Relaxed surfaces of Hg2Ta4C2Ga (P63/mmc)

Miller indices refer to the conventional cell with roughly a = 3.1 Å, c = 32.5 Å. A slab's termination, or an adsorbate's site, needn't be the most stable one. Unless it was free, the lattice is the bulk crystal's, which may come from another functional.

A (0001) slab (4 C, 2 Ga, 4 Hg and 8 Ta atoms), relaxed in r2SCAN:
18
Lattice="3.1546 0 0 -1.5773 2.7319 0 0 0 44.902" pbc="T T F"
Hg 1.577 0.911 7.448
Ta 0 1.821 9.824
C 0 0 10.983
Ta 1.577 0.911 12.199
Ga 0 1.821 14.336
Ta 1.577 0.911 16.468
C 0 0 17.683
Ta 0 1.821 18.848
Hg 1.577 0.911 21.213
Hg 0 1.821 23.689
Ta 1.577 0.911 26.054
C 0 0 27.219
Ta 0 1.821 28.434
Ga 1.577 0.911 30.566
Ta 0 1.821 32.702
C 0 0 33.918
Ta 1.577 0.911 35.078
Hg 0 1.821 37.454

A (10-10) slab (16 C, 8 Ga, 16 Hg and 32 Ta atoms), relaxed in r2SCAN with the first 40 atoms held:
72
Lattice="3.1546 0 0 0 32.4775 0 0 0 29.4703" pbc="T T F"
C 0 4.768 12.003
C 0 11.471 12.003
C 0 21.006 12.003
C 0 27.71 12.003
Hg 1.577 1.238 12.914
Ta 1.577 5.981 12.914
Ta 1.577 10.258 12.914
Hg 1.577 15.001 12.914
Ta 1.577 19.844 12.914
Ga 1.577 24.358 12.914
Ta 1.577 28.873 12.914
Ta 0 3.605 13.825
Ga 0 8.119 13.825
Ta 0 12.634 13.825
Hg 0 17.477 13.825
Ta 0 22.219 13.825
Ta 0 26.497 13.825
Hg 0 31.24 13.825
C 1.577 4.768 14.735
C 1.577 11.471 14.735
C 1.577 21.006 14.735
C 1.577 27.71 14.735
Hg 0 1.238 15.646
Ta 0 5.981 15.646
Ta 0 10.258 15.646
Hg 0 15.001 15.646
Ta 0 19.844 15.646
Ga 0 24.358 15.646
Ta 0 28.873 15.646
Ta 1.577 3.605 16.556
Ga 1.577 8.119 16.556
Ta 1.577 12.634 16.556
Hg 1.577 17.477 16.556
Ta 1.577 22.219 16.556
Ta 1.577 26.497 16.556
Hg 1.577 31.24 16.556
C 0 4.768 17.467
C 0 11.471 17.467
C 0 21.006 17.467
C 0 27.71 17.467
Ga 1.577 24.358 7.561
Ta 0 22.332 8.594
Ta 0 26.385 8.594
C 1.577 20.988 9.167
C 1.577 27.728 9.167
Hg 0 1.393 10.109
Hg 0 14.846 10.109
Ta 0 19.922 10.166
Ta 0 28.794 10.166
Ga 0 24.358 10.321
Hg 1.577 17.472 10.662
Hg 1.577 31.245 10.662
Ta 1.577 22.217 11.154
Ta 1.577 26.499 11.154
Ta 1.577 3.551 11.331
Ta 1.577 12.688 11.331
Ta 1.577 19.79 18.139
Ta 1.577 28.926 18.139
Ta 1.577 5.978 18.316
Ta 1.577 10.261 18.316
Hg 1.577 1.233 18.808
Hg 1.577 15.006 18.808
Ga 0 8.119 19.149
Ta 0 3.683 19.305
Ta 0 12.556 19.305
Hg 0 17.631 19.362
Hg 0 31.085 19.362
C 1.577 4.75 20.303
C 1.577 11.489 20.303
Ta 0 6.093 20.876
Ta 0 10.146 20.876
Ga 1.577 8.119 21.909

A (10-13) slab (16 C, 8 Ga, 16 Hg and 32 Ta atoms), relaxed in r2SCAN with the first 30 atoms held:
72
Lattice="3.1546 0 0 1.5773 33.4957 0 0 0 27.703" pbc="T T F"
Ta 1.577 17.681 11.643
Ta 3.155 7.718 11.947
Hg 3.155 15.163 11.947
Ga 1.577 5.422 12.306
C 3.155 1.949 12.369
Hg 3.155 31.799 12.388
Ga 1.577 22.058 12.748
C 3.155 25.531 12.685
Hg 1.577 29.176 12.666
Hg 3.155 12.317 13.107
Ta 3.155 19.761 13.107
Ta 1.577 9.799 13.411
Ta 1.577 2.902 13.549
C 1.577 18.362 13.694
Ta 3.155 0.376 13.851
Ta 1.577 26.435 13.852
C 3.155 8.449 14.009
Ta 3.155 23.909 14.154
Ta 3.155 17.012 14.292
Ta 1.577 7.05 14.596
Hg 1.577 14.494 14.596
C 1.577 1.28 15.018
Ga 3.155 4.753 14.955
Hg 1.577 31.131 15.037
C 1.577 24.862 15.334
Hg 3.155 28.508 15.315
Ga 3.155 21.39 15.397
Hg 1.577 11.648 15.756
Ta 1.577 19.093 15.756
Ta 3.155 9.13 16.06
Ga 1.577 23.318 7.589
Ta 3.155 21.091 8.081
C 1.577 19.64 8.3
Ta 3.155 1.639 8.914
Ta 3.155 18.373 9.019
Ta 3.155 25.064 9.063
Hg 1.577 15.815 9.243
Hg 1.577 32.301 9.505
C 1.577 2.81 9.695
Hg 3.155 29.658 9.729
C 1.577 26.214 9.937
Hg 1.577 12.809 10.103
Ga 3.155 22.672 10.249
Ta 1.577 20.385 10.518
Ta 3.155 3.556 10.986
Ta 3.155 10.415 10.99
Ta 1.577 1.001 11.149
C 3.155 18.997 11.07
Ta 3.155 27.061 11.118
C 1.577 9.003 11.214
Ta 1.577 24.559 11.573
Ta 3.155 2.252 16.13
C 3.155 17.808 16.489
C 1.577 7.814 16.633
Ta 3.155 25.81 16.554
Ta 3.155 33.245 16.585
Ta 1.577 16.396 16.713
Ta 1.577 23.255 16.717
Ta 3.155 6.426 17.185
Ga 1.577 4.139 17.454
Hg 3.155 14.003 17.6
C 3.155 0.597 17.766
C 3.155 24.001 18.008
Hg 3.155 30.649 17.974
Hg 1.577 28.006 18.198
Hg 3.155 10.996 18.46
Ta 1.577 1.747 18.64
Ta 1.577 8.438 18.684
Ta 1.577 25.172 18.789
C 3.155 7.171 19.403
Ta 1.577 5.72 19.622
Ga 3.155 3.493 20.114

A (10-12) slab (16 C, 8 Ga, 16 Hg and 32 Ta atoms), relaxed in r2SCAN with the first 40 atoms held:
72
Lattice="3.1546 0 0 0 32.9339 0 0 0 29.2684" pbc="T T F"
Hg 0 32.644 11.696
Ta 0 11.25 11.791
Ta 1.577 18.511 12.089
Hg 1.577 30.051 12.184
Ta 0 4.387 12.483
C 1.577 9.953 12.496
C 0 26.419 12.496
Hg 0 16.026 12.594
Ga 1.577 22.963 12.838
Ta 1.577 1.893 12.987
Ta 0 8.605 13.193
Ta 0 20.703 13.381
Ta 1.577 27.415 13.587
Ga 1.577 6.345 13.736
Hg 0 13.282 13.98
C 0 2.889 14.078
C 1.577 19.356 14.078
Ta 0 24.921 14.091
Hg 1.577 32.191 14.391
Ta 1.577 10.797 14.485
Ta 0 18.058 14.783
Hg 0 29.598 14.878
Ta 1.577 3.934 15.177
C 0 9.499 15.19
C 1.577 25.966 15.19
Hg 1.577 15.572 15.289
Ga 0 22.51 15.532
Ta 0 1.44 15.681
Ta 1.577 8.152 15.887
Ta 1.577 20.25 16.075
Ta 0 26.962 16.281
Ga 0 5.892 16.43
Hg 1.577 12.829 16.674
C 1.577 2.435 16.772
C 0 18.902 16.772
Ta 1.577 24.468 16.785
Hg 0 31.737 17.085
Ta 0 10.344 17.179
Ta 1.577 17.605 17.477
Hg 1.577 29.145 17.572
Ga 1.577 23.808 7.6
Ta 0 21.62 8.256
C 1.577 20.194 8.592
Hg 1.577 0.448 8.909
Ta 0 25.675 8.921
Hg 0 30.401 9.218
Ta 0 18.992 9.413
C 1.577 26.9 9.701
Hg 1.577 16.451 9.83
Ga 0 23.376 10.291
Ta 0 2.315 10.535
Ta 1.577 21.117 10.747
Hg 1.577 13.579 10.833
Ta 0 27.827 10.82
C 1.577 3.507 11.297
C 0 19.775 11.409
Ta 1.577 25.369 11.458
Ta 0 3.486 17.817
C 1.577 9.079 17.86
C 0 25.33 17.979
Ta 1.577 1.045 18.383
Hg 0 15.274 18.431
Ta 0 7.737 18.523
Ta 1.577 26.533 18.665
Ga 1.577 5.479 18.985
Hg 0 12.402 19.439
C 0 1.916 19.551
Ta 1.577 9.862 19.856
Ta 1.577 3.161 20.329
C 0 8.66 20.678
Ta 1.577 7.235 21.015
Ga 0 5.035 21.648

A (10-12) slab (24 C, 12 Ga, 24 Hg and 48 Ta atoms), relaxed in r2SCAN with the first 40 atoms held:
108
Lattice="3.1546 0 0 0 32.9339 0 0 0 34.6565" pbc="T T F"
Hg 1.577 32.191 14.391
Ta 1.577 10.797 14.485
Ta 0 18.058 14.783
Hg 0 29.598 14.878
Ta 1.577 3.934 15.177
C 0 9.499 15.19
C 1.577 25.966 15.19
Hg 1.577 15.572 15.289
Ga 0 22.51 15.532
Ta 0 1.44 15.681
Ta 1.577 8.152 15.887
Ta 1.577 20.25 16.075
Ta 0 26.962 16.281
Ga 0 5.892 16.43
Hg 1.577 12.829 16.674
C 1.577 2.435 16.772
C 0 18.902 16.772
Ta 1.577 24.468 16.785
Hg 0 31.737 17.085
Ta 0 10.344 17.179
Ta 1.577 17.605 17.477
Hg 1.577 29.145 17.572
Ta 0 3.48 17.871
C 1.577 9.046 17.884
C 0 25.513 17.884
Hg 0 15.119 17.983
Ga 1.577 22.057 18.226
Ta 1.577 0.987 18.375
Ta 0 7.699 18.581
Ta 0 19.796 18.769
Ta 1.577 26.508 18.975
Ga 1.577 5.439 19.124
Hg 0 12.376 19.368
C 0 1.982 19.466
C 1.577 18.449 19.466
Ta 0 24.015 19.479
Hg 1.577 31.284 19.779
Ta 1.577 9.89 19.873
Ta 0 17.152 20.171
Hg 0 28.692 20.266
Ga 1.577 23.742 7.601
Ta 0 21.579 8.303
C 1.577 20.151 8.634
Hg 1.577 0.408 8.918
Ta 0 25.598 8.918
Hg 0 30.321 9.075
Ta 0 18.942 9.447
C 1.577 26.831 9.672
Hg 1.577 16.407 9.771
Ga 0 23.34 10.33
Ta 0 2.257 10.564
Hg 1.577 13.492 10.843
Ta 1.577 21.064 10.793
Ta 0 27.779 10.769
C 1.577 3.458 11.322
C 0 19.707 11.445
Ta 1.577 25.362 11.489
Hg 0 32.485 11.669
Ta 0 11.229 12.022
Hg 1.577 29.979 12.029
Ta 1.577 18.437 12.148
C 1.577 9.85 12.378
Ta 0 4.33 12.537
Hg 0 15.954 12.476
C 0 26.461 12.512
Ga 1.577 22.947 12.841
Ta 1.577 1.839 12.971
Ta 0 8.628 13.236
Ta 0 20.685 13.401
Ga 1.577 6.362 13.617
Ta 1.577 27.433 13.59
Hg 0 13.378 13.909
C 0 2.88 14.093
C 1.577 19.344 14.096
Ta 0 24.917 14.107
Ta 1.577 3.033 20.543
C 0 8.606 20.56
C 1.577 25.076 20.561
Hg 1.577 14.57 20.748
Ta 0 0.504 21.05
Ga 0 21.572 21.001
Ta 1.577 7.267 21.255
Ta 1.577 19.316 21.422
Ta 0 26.103 21.729
Ga 0 5.01 21.806
C 1.577 1.511 22.11
Ta 1.577 23.583 22.076
Hg 1.577 11.997 22.183
C 0 18.097 22.28
Ta 0 9.516 22.508
Ta 1.577 16.718 22.635
Hg 0 30.859 22.927
Hg 1.577 28.377 23.083
Ta 0 2.605 23.152
C 1.577 8.247 23.211
C 0 24.41 23.318
Ta 1.577 0.22 23.812
Hg 0 14.454 23.814
Ta 0 6.89 23.862
Ta 1.577 25.627 24.018
Ga 1.577 4.622 24.318
Hg 0 11.538 24.888
C 0 1.122 24.961
Ta 1.577 9.005 25.212
Ta 1.577 2.364 25.716
C 0 7.792 26.023
Ta 1.577 6.364 26.354
Ga 0 4.202 27.051
